Relaxed surfaces of Cs2PtTe2 (Immm)

Miller indices refer to the conventional cell with roughly a = 11.1 Å, b = 8.7 Å, c = 4.0 Å. A slab's termination, or an adsorbate's site, needn't be the most stable one. Unless it was free, the lattice is the bulk crystal's, which may come from another functional.

A (110) slab (4 Cs, 2 Pt and 4 Te atoms), relaxed in r2SCAN+rVV10:
10
Lattice="4.032 0 0 2.016 6.966 0 0 0 27.0527" pbc="T T F"
Cs 2.016 2.249 8.293
Te 2.016 5.979 8.763
Pt 4.032 4.98 10.187
Te 2.016 3.94 11.58
Cs 4.032 0.683 12.206
Cs 4.032 4.271 14.846
Te 2.016 1.015 15.473
Pt 2.016 6.941 16.866
Te 4.032 5.941 18.289
Cs 2.016 2.705 18.759

A (130) slab (12 Cs, 6 Pt and 12 Te atoms), relaxed in r2SCAN+rVV10:
30
Lattice="4.032 0 0 2.016 17.2819 0 0 0 33.1812" pbc="T T F"
Te 2.016 0.18 8.322
Cs 4.033 13.948 9.189
Pt 2.016 17.088 10.04
Cs 2.016 2.897 10.633
Te 2.016 11.265 10.96
Te 4.032 16.694 11.734
Cs 2.018 7.731 11.839
Pt 4.032 10.853 12.648
Te 4.033 4.832 13.337
Cs 2.015 14.078 13.519
Te 2.016 10.427 14.33
Cs 4.032 1.076 14.449
Pt 2.017 4.442 15.021
Cs 4.032 7.679 16.007
Te 4.031 15.675 16.468
Te 4.033 4.038 16.714
Cs 4.032 12.035 17.174
Pt 2.015 15.272 18.16
Cs 2.016 1.356 18.732
Te 2.016 9.287 18.851
Cs 2.017 5.636 19.662
Te 4.031 14.882 19.844
Pt 4.032 8.861 20.533
Cs 2.014 11.983 21.342
Te 4.032 3.02 21.447
Te 2.016 8.449 22.221
Cs 2.016 16.817 22.548
Pt 2.016 2.626 23.141
Cs 4.031 5.766 23.992
Te 4.032 2.252 24.859

A (010) slab (8 Cs, 4 Pt and 8 Te atoms), relaxed in r2SCAN+rVV10:
20
Lattice="4.032 0 0 0 11.1835 0 0 0 32.3039" pbc="T T F"
Te 2.016 0 8.338
Cs 2.016 3.173 9.995
Cs 2.016 8.011 9.995
Pt 0 0 10.097
Te 2.016 0 11.84
Te 0 5.592 12.222
Pt 2.016 5.592 13.949
Cs 0 2.211 14.128
Cs 0 8.973 14.128
Te 0 5.592 15.688
Te 2.016 0 16.616
Cs 2.016 3.381 18.176
Cs 2.016 7.802 18.176
Pt 0 0 18.355
Te 2.016 0 20.082
Te 0 5.592 20.464
Pt 2.016 5.592 22.207
Cs 0 2.419 22.309
Cs 0 8.765 22.309
Te 0 5.592 23.966
